Relaxed structures from a DFT study of HfCl4 adsorbed on bare monoclinic ZrO2(001)

They can include metastable forms and reference structures, such as a clean host or a free molecule. Learned potentials proposed many of the starting structures, and made any amorphous part.

A slab (Cl4HfO64Zr32), relaxed in r2SCAN+rVV10 with the first 24 atoms held:
101
Lattice="10.2553 0 0 0 10.4642 0 0 0 31" pbc="T T F"
O 4.068 3.734 5
O 9.196 3.734 5
O 4.068 8.966 5
O 9.196 8.966 5
O 1.314 1.067 5.239
O 6.441 1.067 5.239
O 1.314 6.299 5.239
O 6.441 6.299 5.239
Zr 2.827 5.001 5.897
Zr 7.954 5.001 5.897
Zr 2.827 10.233 5.897
Zr 7.954 10.233 5.897
Zr 0.121 2.426 6.085
Zr 5.249 2.426 6.085
Zr 0.121 7.658 6.085
Zr 5.249 7.658 6.085
O 1.55 3.726 6.686
O 6.678 3.726 6.686
O 1.55 8.959 6.686
O 6.678 8.959 6.686
O 3.697 1.302 6.989
O 8.825 1.302 6.989
O 3.697 6.534 6.989
O 8.825 6.534 6.989
O 3.955 3.991 7.596
O 9.087 3.983 7.613
O 3.951 9.215 7.609
O 9.08 9.228 7.61
O 0.934 1.579 7.961
O 6.062 1.576 7.955
O 0.928 6.81 7.983
O 6.054 6.822 7.98
Zr 2.497 2.835 8.499
Zr 7.631 2.819 8.503
Zr 2.483 8.078 8.508
Zr 7.618 8.072 8.501
Zr 4.822 0.226 8.799
Zr 9.926 0.252 8.805
Zr 4.813 5.459 8.81
Zr 9.941 5.452 8.825
O 6.395 4.207 9.31
O 1.214 4.147 9.383
O 1.212 9.423 9.353
O 6.35 9.39 9.359
O 3.293 1.323 9.719
O 8.387 1.299 9.703
O 3.256 6.549 9.729
O 8.377 6.55 9.75
O 3.642 3.904 10.176
O 3.573 9.11 10.24
O 8.719 9.117 10.24
O 8.795 3.9 10.25
O 5.694 1.042 10.593
O 0.566 1.113 10.635
O 5.6 6.231 10.7
O 0.483 6.257 10.666
Zr 7.231 4.993 11.144
Zr 2.123 5.031 11.166
Zr 2.059 10.225 11.158
Zr 7.208 10.246 11.162
Zr 4.47 2.436 11.415
Zr 9.683 2.507 11.538
Zr 4.3 7.582 11.514
Zr 9.467 7.607 11.477
O 6.135 3.53 11.909
O 0.712 8.942 12.01
O 5.805 8.98 12.04
O 0.971 3.731 12.192
O 2.971 1.294 12.342
O 8.181 1.302 12.321
O 2.713 6.575 12.334
O 7.913 6.535 12.411
O 3.524 3.879 12.83
O 3.113 9.149 12.931
O 8.438 3.997 12.997
O 8.235 9.189 12.952
O 5.435 1.457 13.233
O 0.335 1.567 13.339
O 0.026 6.76 13.329
O 5.127 6.765 13.372
Zr 2.05 2.623 13.841
Zr 7.002 2.627 13.774
Zr 6.599 8.1 13.845
Zr 1.552 8.022 13.851
Zr 4.186 0.103 13.978
Zr 9.31 0.187 13.995
Zr 8.872 5.683 14.198
Zr 4.32 5.153 14.323
O 5.947 4.103 14.636
O 0.478 9.432 14.724
O 8.027 1.338 14.945
O 5.523 9.389 14.855
O 2.938 1.232 14.959
O 2.589 6.732 15.034
O 7.558 6.803 15.023
O 2.697 4.056 15.215
Cl 10.181 3.8 15.548
Hf 1.96 5.422 16.434
Cl 10.165 6.835 16.429
Cl 4.46 5.723 16.89
Cl 1.734 4.831 18.698

A slab (Cl4HfO64Zr32), relaxed in r2SCAN+rVV10 with the first 24 atoms held:
101
Lattice="10.2553 0 0 0 10.4642 0 0 0 31" pbc="T T F"
O 4.068 3.734 5
O 9.196 3.734 5
O 4.068 8.966 5
O 9.196 8.966 5
O 1.314 1.067 5.239
O 6.441 1.067 5.239
O 1.314 6.299 5.239
O 6.441 6.299 5.239
Zr 2.827 5.001 5.897
Zr 7.954 5.001 5.897
Zr 2.827 10.233 5.897
Zr 7.954 10.233 5.897
Zr 0.121 2.426 6.085
Zr 5.249 2.426 6.085
Zr 0.121 7.658 6.085
Zr 5.249 7.658 6.085
O 1.55 3.726 6.686
O 6.678 3.726 6.686
O 1.55 8.959 6.686
O 6.678 8.959 6.686
O 3.697 1.302 6.989
O 8.825 1.302 6.989
O 3.697 6.534 6.989
O 8.825 6.534 6.989
O 3.952 3.981 7.605
O 9.083 3.998 7.609
O 3.959 9.226 7.593
O 9.092 9.218 7.598
O 0.93 1.577 7.982
O 6.051 1.593 7.985
O 0.926 6.813 7.979
O 6.059 6.811 7.958
Zr 2.489 2.839 8.504
Zr 7.625 2.835 8.5
Zr 2.508 8.059 8.493
Zr 7.633 8.058 8.493
Zr 4.811 0.228 8.817
Zr 9.948 0.213 8.821
Zr 4.824 5.452 8.799
Zr 9.924 5.476 8.819
O 1.219 4.189 9.345
O 6.398 9.45 9.296
O 6.361 4.158 9.351
O 1.225 9.377 9.364
O 3.281 6.54 9.72
O 8.377 6.53 9.709
O 3.243 1.315 9.754
O 8.389 1.311 9.751
O 3.584 3.866 10.23
O 8.733 3.878 10.23
O 3.649 9.122 10.173
O 8.796 9.124 10.202
O 5.682 6.258 10.594
O 0.502 1.016 10.677
O 5.601 1.007 10.703
O 0.528 6.302 10.697
Zr 2.065 4.972 11.148
Zr 7.225 5.024 11.149
Zr 7.239 10.22 11.138
Zr 2.123 10.228 11.157
Zr 4.475 7.649 11.428
Zr 4.319 2.358 11.517
Zr 9.47 2.362 11.483
Zr 9.629 7.751 11.529
O 6.127 8.744 11.875
O 0.74 3.669 12.006
O 5.798 3.782 12.032
O 0.943 8.937 12.145
O 2.94 6.497 12.343
O 8.15 6.553 12.332
O 2.836 1.207 12.435
O 7.892 1.328 12.402
O 3.454 9.076 12.812
O 3.11 3.901 12.928
O 8.248 3.965 12.906
O 8.394 9.274 12.868
O 0.043 1.507 13.349
O 5.407 6.736 13.253
O 5.177 1.579 13.363
O 0.223 6.927 13.47
Zr 6.602 2.942 13.848
Zr 2.01 7.821 13.806
Zr 6.976 7.956 13.824
Zr 1.517 2.822 13.875
Zr 4.177 5.361 13.978
Zr 9.226 5.44 14.005
Zr 4.132 0.063 14.148
Zr 8.797 0.475 14.194
O 5.726 9.393 14.464
O 0.438 4.207 14.728
O 5.471 4.168 14.87
O 7.808 6.373 14.905
O 7.596 1.702 15.031
O 2.943 6.511 14.972
O 2.68 1.629 15.094
O 2.197 9.429 15.117
Cl 8.712 9.026 15.786
Cl 10.2 1.471 16.431
Hf 2.081 0.294 16.511
Cl 4.514 0.283 16.82
Cl 1.684 9.844 18.645
